Relaxed structures from a DFT study of the aqueous cleavage of the Si-Si bond of Si(SiH3)(NH2)(OH)-SiH3 (a cluster model of silicon with nitrogen) by OH⁻; 3 further explicit waters

They can include metastable forms and fragments. Learned potentials proposed many of the starting structures.

The reactants' complex (16 H, 1 N, 5 O and 3 Si atoms, charge -1, singlet), relaxed in B3LYP-D4 in a continuum of water:
25
pbc="F F F"
N 0.401 0.486 1.748
Si -0.669 0.138 0.392
O 0.141 -0.59 -0.797
Si -1.521 2.247 -0.257
Si -2.476 -1.22 1.096
O 2.476 -1.703 0.001
O 2.876 1.309 0.557
O 1.845 0.983 -2.074
O -0.76 -2.848 -1.836
H 0.71 -0.324 2.29
H 0.073 1.195 2.407
H 1.593 -1.353 -0.296
H -2.251 2.933 0.848
H -0.444 3.173 -0.714
H -2.481 2.1 -1.388
H -3.476 -1.46 0.017
H -3.214 -0.599 2.235
H -2.009 -2.558 1.564
H 2.937 -0.894 0.28
H 2.028 1.076 1.016
H 2.623 1.308 -0.392
H 1.157 0.388 -1.646
H 1.35 1.746 -2.405
H -0.421 -1.994 -1.433
H -0.488 -3.538 -1.213

The products' complex (16 H, 1 N, 5 O and 3 Si atoms, charge -1, singlet), relaxed in B3LYP-D4 in a continuum of water:
25
pbc="F F F"
N 0.14 2.272 1.359
Si 0.518 0.744 0.599
O 1.647 1.263 -0.528
Si 1.613 -0.727 2.088
Si 0.875 -2.585 -2.025
O -0.782 0.051 -0.003
O -2.288 1.297 -1.731
O -1.858 -2.093 1.073
O -1.298 3.715 -0.662
H 0.935 2.822 1.689
H -0.548 2.227 2.112
H 2.096 0.576 -1.041
H 0.75 -1.062 3.258
H 1.997 -2.023 1.458
H 2.867 -0.139 2.647
H 1.475 -3.633 -2.889
H -0.202 -1.894 -2.773
H 0.318 -3.22 -0.807
H -1.721 0.792 -1.059
H 1.928 -1.612 -1.646
H -3.205 1.118 -1.475
H -1.426 -1.282 0.66
H -1.334 -2.839 0.749
H -0.77 3.281 0.055
H -1.726 2.951 -1.109

An intermediate (16 H, 1 N, 5 O and 3 Si atoms, charge -1, singlet), relaxed in B3LYP-D4 in a continuum of water:
25
pbc="F F F"
N -0.245 1.188 1.005
Si 0.611 0.388 -0.319
O 0.321 -1.269 -0.689
Si 2.117 1.614 -1.689
Si -1.238 0.881 -1.915
O 1.927 -0.176 0.78
O -2.034 -2.452 0.027
O 0.948 -1.753 2.816
O -1.723 -0.848 2.327
H -0.937 1.898 0.772
H 0.312 1.506 1.8
H 0.977 -1.86 -0.285
H 3.357 2.134 -1.028
H 1.467 2.802 -2.325
H 2.595 0.773 -2.83
H -2.524 0.11 -1.768
H -0.861 0.631 -3.351
H -1.703 2.314 -1.938
H 2.453 0.544 1.157
H -2.734 -2.12 -0.555
H -1.205 -2.024 -0.307
H -0.008 -1.538 2.753
H 1.35 -1.192 2.107
H -1.259 -0.099 1.865
H -1.963 -1.452 1.59

An intermediate (16 H, 1 N, 5 O and 3 Si atoms, charge -1, singlet), relaxed in B3LYP-D4 in a continuum of water:
25
pbc="F F F"
N -0.441 -1.728 0.993
Si -0.596 -0.041 0.586
O 0.393 0.808 1.586
Si -2.733 0.878 0.899
Si -1.588 2.495 -2.572
O -0.161 0.016 -1.002
O 2.969 -0.014 1.818
O 2.289 -1.107 -1.789
O 2.258 -2.413 0.73
H -0.939 -2.375 0.379
H -0.67 -1.969 1.959
H 3.541 0.444 1.183
H -3.71 0.281 -0.05
H -3.215 0.588 2.281
H -2.751 2.354 0.719
H -1.301 2.919 -4.012
H -3.111 2.476 -2.681
H -1.464 3.878 -1.939
H 1.276 -2.264 0.85
H 1.348 0.538 1.671
H 2.857 -0.925 1.451
H 1.432 -0.666 -1.594
H 2.427 -1.669 -1.001
H -0.56 0.787 -1.548
H 2.449 -3.294 1.085
